Relaxed surfaces of Ti4B4CN (R-3m)

Miller indices refer to the conventional cell with roughly a = 3.0 Å, c = 34.3 Å. A slab's termination, or an adsorbate's site, needn't be the most stable one. Unless it was free, the lattice is the bulk crystal's, which may come from another functional.

A (1 0 -1 10) slab (20 B, 5 C, 5 N and 20 Ti atoms), relaxed in r2SCAN:
50
Lattice="3.0134 0 0 0 14.444 0 0 0 23.6737" pbc="T T F"
B 0 11.466 7.406
B 1.507 4.158 7.456
C 0 8.115 7.542
Ti 1.507 9.616 7.643
N 1.507 0.932 7.667
Ti 0 2.374 7.783
Ti 1.507 6.649 7.767
B 1.507 12.061 7.846
Ti 0 13.905 7.844
B 0 4.78 7.88
B 0 5.801 9.401
B 1.507 13.037 9.422
C 1.507 9.733 9.72
Ti 0 11.216 9.725
N 0 2.502 9.785
Ti 1.507 4.031 9.775
Ti 0 8.226 9.784
Ti 1.507 0.975 9.864
B 1.507 6.41 10.045
B 0 13.629 10.082
B 0 0.16 11.546
B 1.507 7.403 11.485
N 1.507 4.079 11.837
Ti 0 5.628 11.787
C 0 11.301 11.837
Ti 1.507 12.8 11.814
Ti 0 2.53 11.887
Ti 1.507 9.802 11.859
B 0 7.998 12.127
B 1.507 0.755 12.188
B 1.507 1.747 13.629
B 0 8.973 13.592
Ti 1.507 7.183 13.81
Ti 1.507 4.127 13.899
N 0 5.656 13.889
Ti 0 11.385 13.949
Ti 0 14.376 13.89
C 1.507 12.869 13.954
B 0 2.357 14.273
B 1.507 9.564 14.252
B 0 3.378 15.794
Ti 0 8.696 15.829
B 1.507 10.541 15.828
Ti 1.507 1.508 15.907
Ti 0 5.783 15.89
N 1.507 7.225 16.007
Ti 1.507 12.986 16.03
C 0 0.042 16.132
B 1.507 3.999 16.218
B 0 11.136 16.267

A (10-17) slab (20 B, 5 C, 5 N and 20 Ti atoms), relaxed in r2SCAN with the first 18 atoms held:
50
Lattice="3.0134 0 0 -1.5067 13.0399 0 0 0 26.2303" pbc="T T F"
B 0 8.499 11.539
Ti 1.507 10.347 11.547
C 0 11.821 11.752
Ti 0 0.255 11.957
B 1.507 2.103 11.965
B 0 2.599 12.687
Ti 1.507 4.393 12.723
N 0 5.911 12.906
Ti 1.507 7.428 13.088
B 0 9.222 13.124
B 1.507 9.718 13.846
Ti 0 11.566 13.854
C 0 0 14.06
Ti 1.507 1.474 14.265
B 0 3.322 14.273
B 1.507 3.817 14.995
Ti 0 5.612 15.031
N 1.507 7.129 15.214
B 1.507 0.086 7.501
B 0 0.241 7.949
Ti 1.507 2.21 8.243
N 0 3.586 8.263
Ti 1.507 4.993 8.621
B 0 6.748 8.594
B 1.507 7.273 9.122
Ti 0 9.077 9.327
C 1.507 10.535 9.354
B 0 0.913 9.621
Ti 0 11.989 9.583
B 1.507 1.382 10.374
Ti 0 3.21 10.467
N 1.507 4.722 10.626
B 1.507 8.003 10.807
Ti 0 6.204 10.863
Ti 0 8.661 15.365
B 1.507 10.454 15.431
Ti 1.507 12.792 16.148
B 0 10.931 16.17
C 1.507 1.205 16.384
Ti 0 2.721 16.558
B 1.507 4.572 16.613
Ti 1.507 6.954 17.206
B 0 5.07 17.349
N 0 8.33 17.541
Ti 1.507 9.83 17.593
B 0 11.633 17.88
Ti 1.507 0.933 18.442
B 1.507 12.165 18.403
C 0 2.443 18.799
Ti 1.507 3.819 18.76
